Relaxed structures: amorphous As39Sb20S26.6Se14.3

A learned potential made each cell by melting and quenching, and set its density. DFT then relaxed only the atoms.

A cell of the glass (As32S22Sb16Se12), relaxed in r2SCAN-D3:
82
Lattice="13.3239 0 0 0 13.3239 0 0 0 13.3239" pbc="T T T"
S 4.183 0.129 0.162
Sb 3.775 9.906 0.383
As 2.141 7.692 0.73
Sb 11.123 9.159 0.669
As 7.95 3.555 0.895
Se 7.155 11.44 0.975
As 0.473 9.528 1.212
Sb 11.218 5.784 1.268
S 0.225 5.136 1.519
Se 7.572 7.318 1.64
As 3.034 3.049 1.923
As 9.374 0.448 2.138
As 4.327 0.977 2.321
As 4.54 4.962 2.593
S 11.245 7.792 2.699
S 3.808 10.518 2.831
Sb 2.125 12.542 2.837
As 10.757 11.831 2.865
As 11.161 2.031 3.019
As 6.678 3.815 2.999
S 0.508 10.217 3.246
Sb 6.069 11.928 3.321
As 8.228 5.726 3.415
Se 12.309 0.101 3.868
Sb 0.002 4.994 3.997
S 8.14 0.417 4.064
S 7.578 10.103 4.142
Sb 1.8 2.756 4.254
As 1.952 6.787 4.647
Se 10.045 3.137 4.904
As 5.431 7.414 5.15
Sb 9.201 11.704 5.053
Sb 3.916 5.008 5.22
S 7.573 6.607 5.341
S 2.024 12.771 5.287
Se 4.911 1.68 5.378
As 2.726 10.864 6.244
S 4.941 11.335 6.212
As 12.595 8.165 6.631
As 10.255 1.76 6.885
As 1.677 7.659 6.903
Sb 6.913 3.208 7.029
S 10.946 5.289 7.132
S 8.183 1.112 7.385
S 5.111 7.724 7.364
As 4.007 1.131 7.464
S 1.895 2.049 7.666
Sb 6.193 9.925 7.797
As 12.596 10.358 7.79
Se 1.582 5.544 8.398
As 10.454 3.654 8.612
As 11.777 6.821 8.557
As 2.5 11.757 8.575
As 0.863 0.376 8.745
S 5.164 2.685 8.686
S 9.913 8.063 8.851
As 9.404 11.451 9.09
As 8.184 4.401 9.223
S 0.969 10.268 9.281
Sb 4.04 5.557 9.684
As 11.093 9.765 9.721
S 10.71 13.219 9.67
Sb 4.922 10.545 10.371
As 6.501 12.747 10.679
S 8.075 2.797 10.838
S 3.573 7.769 10.759
Se 1.856 0.65 10.939
Se 7.116 9.055 10.935
Sb 0.723 5.363 10.961
As 8.275 11.136 11.274
S 2.835 4.226 11.359
As 1.492 7.876 11.627
Se 11.66 2.648 11.91
Sb 10.06 0.61 11.95
Se 5.775 5.456 12.278
As 6.339 3.108 12.367
S 11.537 7.202 12.56
Sb 0.289 1.246 12.933
As 6.383 0.089 13.084
Se 1.557 11.144 13.105
As 8.043 5.86 13.158
Se 11.967 12.575 13.158

A cell of the glass (As30S21Sb16Se11), relaxed in r2SCAN-D3:
78
Lattice="13.1082 0 0 0 13.1082 0 0 0 13.1082" pbc="T T T"
S 5.47 7.051 0.081
S 11.29 11.618 0.414
Se 8.812 7.152 0.657
S 2.942 9.889 0.932
As 9.557 1.568 1.038
As 4.872 11.162 1.013
S 0.111 2.759 1.14
Sb 6.936 5.351 1.067
Sb 3.265 6.494 1.08
As 3.49 0.128 1.28
Se 12.108 8.194 1.432
As 10.77 6.213 1.734
As 1.613 11.604 1.766
As 7.642 0.057 1.858
Se 3.908 4.071 1.852
S 9.349 3.32 2.429
Sb 11.23 13.058 2.406
As 8.883 9.929 2.503
S 0.574 5.55 3.004
S 6.512 1.515 3.129
S 3.52 7.363 3.353
As 5.528 11.056 3.379
Sb 12.617 3.397 3.493
As 6.78 8.968 3.511
As 12.429 9.113 3.581
As 9.02 12.128 3.622
As 9.597 6.64 3.879
S 1.558 2.232 4.184
Sb 3.778 4.959 4.323
Sb 8.444 2.191 4.448
As 10.11 8.968 4.389
As 3.509 10.406 4.62
S 6.083 5.806 4.682
Sb 0.253 6.953 4.972
Se 3.316 12.805 5.122
Se 11.062 5.893 5.599
As 7.104 9.87 5.826
As 4.952 2.663 5.944
Sb 7.152 4.147 6.134
Se 12.241 0.112 6.356
Sb 1.214 1.747 6.567
As 4.777 9.936 6.698
Sb 5.283 12.725 6.842
As 7.828 7.796 6.904
S 0.489 10.093 6.929
S 0.066 3.876 7.153
S 3.875 3.388 7.776
Sb 10.925 3.112 7.944
As 9.707 11.114 7.923
Sb 3.851 5.883 8.083
As 9.836 8.684 8.05
As 0.256 12.007 8.114
Sb 1.136 8.496 8.659
Se 3.804 0.28 8.888
Se 7.691 2.113 8.916
S 6.224 5.651 8.951
As 6.538 7.944 9.011
As 7.732 11.463 9.388
Se 10.486 5.05 9.516
S 11.898 1.62 9.706
As 11.452 11.405 9.67
As 12.989 5.257 10.023
S 2.354 10.066 10.126
As 8.701 8.117 10.242
Se 12.048 9.106 10.222
Se 2.743 5.819 10.309
As 8.402 0.504 10.579
Sb 6.019 3.302 10.659
As 0.197 2.905 10.885
Sb 4.769 12.166 10.912
S 8.311 10.147 11.139
S 6.47 0.733 11.783
S 7.752 4.106 12.11
Sb 0.957 9.468 12.079
S 3.172 0.473 12.151
S 12.886 5.795 12.242
As 11.853 3.789 12.735
As 0.292 12.039 12.774

A cell of the glass (As32S21Sb16Se12), relaxed in r2SCAN-D3:
81
Lattice="13.2706 0 0 0 13.2706 0 0 0 13.2706" pbc="T T T"
Sb 10.682 3.621 0.562
As 7.202 11.72 0.595
S 10.349 10.146 0.862
S 3.36 1.782 1.137
As 3.032 5.016 1.075
Se 12.283 5.645 1.223
As 4.828 11.944 1.329
Se 8.439 4.709 1.414
As 3.443 7.465 1.359
Sb 10.822 12.809 1.747
Se 1.492 11.944 1.756
S 8.367 13.208 1.809
As 1.601 1.028 2.352
S 11.073 2.152 2.446
As 4.973 0.889 2.49
As 4.99 4.517 2.585
As 5.527 6.971 2.663
S 1.718 7.523 2.89
S 4.838 10.532 3.111
As 1.613 5.25 3.159
Sb 10.361 8.032 3.456
Se 8.353 9.635 3.547
Sb 2.639 11.246 4.019
Se 12.257 9.759 4.133
As 3.22 0.607 4.24
Sb 8.454 2.184 4.263
As 3.555 4.612 4.638
Se 9.66 4.41 4.707
S 13.169 0.166 4.963
Sb 4.292 7.149 5.071
As 12.329 2.256 5.278
Sb 6.799 9.626 5.648
As 10.804 10.774 5.672
S 10.329 7.135 5.804
S 6.727 2.818 5.931
S 7.321 12.059 5.903
As 10.227 1.125 6.165
Se 6.385 6.696 6.498
Sb 5.074 12.613 6.701
Sb 13.118 5.239 6.855
Sb 8.338 4.324 7.004
Sb 12.431 12.334 7.08
S 0.127 2.848 7.246
As 10.721 8.791 7.208
Se 0.965 10.424 7.227
S 2.319 0.305 7.774
S 9.654 2.305 7.917
As 8.447 9.29 7.971
As 4.462 10.322 8.012
S 1.663 6.15 8.306
As 3.617 2.056 8.473
S 11.413 5.383 8.642
As 5.791 0.849 8.81
Se 9.157 11.395 8.818
Sb 2.331 11.524 9.154
As 11.508 7.462 9.343
S 6.254 4.134 9.387
As 8.273 7.4 9.587
As 0.744 7.761 9.573
Sb 5.676 6.541 9.689
As 5.964 10.581 9.942
Se 12.844 0.98 10.057
As 0.78 3.034 10.565
As 4.999 12.71 10.66
Se 3.079 2.286 10.792
S 11.983 10.257 10.982
Sb 7.787 3.096 11.06
Se 4.639 9.375 11.548
Sb 9.609 10.919 11.453
S 0.704 6.672 11.627
As 8.634 8.428 11.745
As 7.048 0.008 11.918
As 13.215 0.468 12.37
As 8.127 5.38 12.408
As 5.812 6.176 12.434
As 11.832 6.856 12.449
S 10.992 0.322 12.685
S 6.33 1.996 12.697
S 0.428 2.684 12.805
As 6.447 8.501 12.951
Sb 12.505 9.368 13.245

A cell of the glass (As30S21Sb16Se11), relaxed in r2SCAN-D3:
78
Lattice="13.1082 0 0 0 13.1082 0 0 0 13.1082" pbc="T T T"
Se 2.528 0.83 0.197
S 0.037 3.476 0.634
S 10.038 1.882 0.73
As 10.415 10.98 0.917
Sb 3.724 2.894 0.965
As 11.747 8.845 1.025
As 11.747 5.061 1.436
S 5.098 11.776 1.438
As 9.552 7.804 1.697
Sb 6.776 0.354 1.858
S 8.636 9.894 1.877
As 9.749 3.66 2.099
Se 0.001 0.467 2.179
As 4.154 9.012 2.337
As 1.296 11.56 2.28
Se 6.005 7.504 2.599
As 4.814 1.616 3.125
Sb 11.098 12.263 3.207
S 2.812 5.397 3.258
Sb 2 7.694 3.313
As 6.255 3.501 3.772
As 12.794 10.277 3.786
Sb 12.553 4.387 3.935
S 10.62 2.846 4.032
As 9.848 7.779 4.215
Se 7.908 12.759 4.189
As 2.495 11.981 4.421
As 4.353 10.186 4.559
As 8.282 5.866 4.783
Se 11.836 6.657 4.978
As 6.107 7.079 4.964
As 2.112 1.323 5.137
Sb 4.393 4.885 5.104
Se 2.904 8.598 5.633
As 13.016 0.423 5.878
As 0.691 11.169 5.904
Se 6.917 2.839 6.023
Sb 6.229 0.318 6.104
As 7.678 9.378 6.222
Sb 9.429 11.376 6.507
S 3.122 1.003 7.109
As 8.2 5.873 7.28
As 9.347 8.017 7.468
S 0.244 3.248 7.557
As 10.231 4.47 7.728
Se 2.202 6.142 7.819
S 7.943 12.833 7.754
Sb 4.125 3.022 8.382
As 6.413 9.862 8.351
Sb 0.433 0.968 8.484
Se 5.426 7.611 8.496
S 11.453 6.076 8.731
S 11.009 0.874 8.768
S 10.098 10.506 9.002
S 5.887 1.504 9.092
As 3.159 8.03 9.287
Sb 0.477 4.903 9.354
As 8.43 9.023 9.593
Sb 9.168 3.219 9.964
S 3.328 11.794 9.99
S 2.818 2.451 10.339
Sb 0.028 9.498 10.642
Sb 10.445 12.493 10.613
S 8.035 5.242 10.912
As 5.911 4.583 11.044
Sb 4.552 0.603 11.147
As 3.892 9.981 11.141
S 11.153 3.965 11.227
As 3.191 6.352 11.229
S 12.74 11.852 11.241
Se 7.053 12.077 11.336
S 11.447 8.275 11.948
S 5.26 6.49 12.102
As 11.816 2.201 12.457
As 1.902 9.638 12.58
Sb 6.091 10.29 12.805
Se 6.135 2.946 12.869
S 2.073 7.412 12.9

A cell of the glass (As32S22Sb16Se12), relaxed in r2SCAN-D3:
82
Lattice="13.3239 0 0 0 13.3239 0 0 0 13.3239" pbc="T T T"
Sb 13.186 10.056 0.044
Sb 11.373 13.264 0.101
As 0.21 5.585 0.204
Se 5.354 2.895 0.303
As 7.769 2.922 0.361
As 11.226 6.495 0.622
Se 1.839 2.347 0.715
As 5.881 12.382 0.847
As 1.705 8.372 1.115
Se 11.527 2.302 1.208
S 13.222 12.159 1.411
Se 9.339 12.932 1.754
As 11.805 8.561 1.862
S 3.05 5.641 2.061
S 3.42 9.459 2.059
Sb 8.767 9.896 2.1
As 0.819 5.391 2.595
Se 6.439 10.947 2.717
Se 3.198 0.011 2.812
Sb 4.794 3.012 2.833
As 1.221 1.317 3.231
Sb 4.363 7.42 3.226
S 8.35 7.648 3.178
As 0.446 7.814 3.171
S 6.343 4.855 3.372
S 6.495 1.422 3.783
Sb 7.985 3.266 4.337
S 9.784 10.432 4.372
S 0.562 10.714 4.432
As 9.887 8.145 4.73
Sb 12.489 12.92 4.685
Sb 2.733 11.631 4.843
As 2.139 2.423 5.218
S 3.035 7.488 5.301
Se 11.651 2.257 5.372
S 6.29 8.095 5.908
Sb 7.599 11.25 5.901
As 1.41 0.284 6.094
As 0.104 3.592 6.109
As 8.502 0.436 6.336
S 7.364 3.781 6.74
Sb 4.758 6.311 6.657
As 5.472 2.47 6.802
Se 11.578 11.789 6.907
Sb 8.401 7.806 7.08
Se 5.211 12.395 7.345
S 12.065 8.309 7.574
As 10.529 0.398 7.824
S 8.556 10.131 7.843
S 1.64 10.531 7.973
As 6.792 0.804 8.11
Se 0.519 2.784 8.407
As 2.433 4.231 8.43
S 4.404 3.003 8.739
S 4.029 7.284 8.776
As 5.009 10.395 8.774
Sb 12.784 6.537 9.152
Sb 12.864 10.005 9.189
As 9.725 3.343 9.489
As 2.705 13.275 9.662
Se 9.736 12.641 9.827
As 7.419 3.95 9.916
As 2.843 10.804 9.862
As 10.313 6.69 10.378
S 0.637 8.157 10.519
S 2.388 4.649 10.635
Sb 4.659 5.734 10.611
As 6.426 11.039 10.712
Se 0.598 0.068 10.946
S 7.345 8.975 10.978
As 10 1.367 11.089
S 4.068 0.549 11.364
As 10.337 4.565 11.55
As 7.647 1.33 11.806
As 7.947 4.884 12.142
S 4 7.472 12.196
S 10.77 7.902 12.223
As 4.833 10.73 12.616
As 13.098 3.182 12.945
Sb 6.114 8.436 13.046
As 8.068 12.477 13.033
Sb 2.237 13.182 12.979

A cell of the glass (As32S21Sb16Se11), relaxed in r2SCAN-D3:
80
Lattice="13.2092 0 0 0 13.2092 0 0 0 13.2092" pbc="T T T"
Sb 4.58 1.214 0.065
S 5.458 4.536 0.41
Sb 7.748 10.915 0.376
S 8.079 7.168 0.682
As 1.059 12.663 0.791
As 9.634 5.512 0.932
As 12.569 10.877 0.92
Se 2.191 6.478 1.566
Sb 4.826 6.636 1.747
S 6.73 12.617 1.811
As 12.603 1.044 1.899
As 10.824 12.515 2.004
Se 3.135 1.865 2.202
As 7.456 2.67 2.171
Sb 12.21 3.8 2.273
Se 4.657 9.522 2.832
As 8.526 4.749 3.045
As 2.02 11.997 3.011
As 9.434 1.396 3.228
Sb 0.296 9.925 3.259
S 11.569 6.679 3.482
S 8.426 9.955 3.768
Sb 6.32 11.279 3.846
S 0.85 3.921 3.872
As 0.419 0.422 4.08
As 4.5 1.139 4.087
Se 6.114 2.955 4.12
As 10.335 3.474 4.17
As 11.803 11.924 4.201
Sb 0.39 6.155 4.824
As 3.315 9.159 4.921
S 8.5 0.334 4.989
As 3.615 6.677 5.293
Sb 10.245 6.676 5.625
As 3.654 2.657 5.969
Se 5.947 6.495 6.002
As 10.229 12.517 6.061
S 10.917 8.951 6.21
Sb 8.802 10.164 6.182
As 2.443 12.405 6.406
As 5.144 9.721 6.502
S 0.856 9.325 6.587
S 12.141 5.58 6.722
Se 0.151 2.157 6.903
Se 6.038 12.88 6.945
As 7.977 2.956 7.185
As 0.385 11.343 7.243
As 2.291 1.34 7.621
As 2.966 7.073 7.715
Sb 5.502 2.025 7.891
As 4.243 11.563 7.905
As 5.335 7.734 7.978
As 3.265 4.656 8.381
S 7.941 4.846 8.422
Sb 11.738 1.061 8.63
Se 11.456 10.423 9.479
As 8.626 3.078 9.622
Se 11.031 3.347 9.629
As 1.247 4.27 9.785
As 0.451 6.619 9.842
As 0.503 11.159 9.785
Sb 8.624 12.228 10.08
S 4.596 4.677 10.226
S 8.233 9.775 10.21
Se 0.279 0.273 10.381
S 6.359 12.999 10.543
S 10.324 6.947 10.682
S 2.316 7.477 10.798
Sb 10.372 9.265 11.564
Sb 5.551 10.934 11.645
As 2.892 4.377 11.729
S 2.769 2.106 11.85
As 12.15 6.1 11.769
Sb 6.962 5.807 12.126
S 9.314 12.452 12.442
S 8.821 4.058 12.655
Se 4.988 8.02 12.793
S 3.734 12.132 12.821
S 12.637 7.949 12.985
Sb 1.962 8.411 13.042
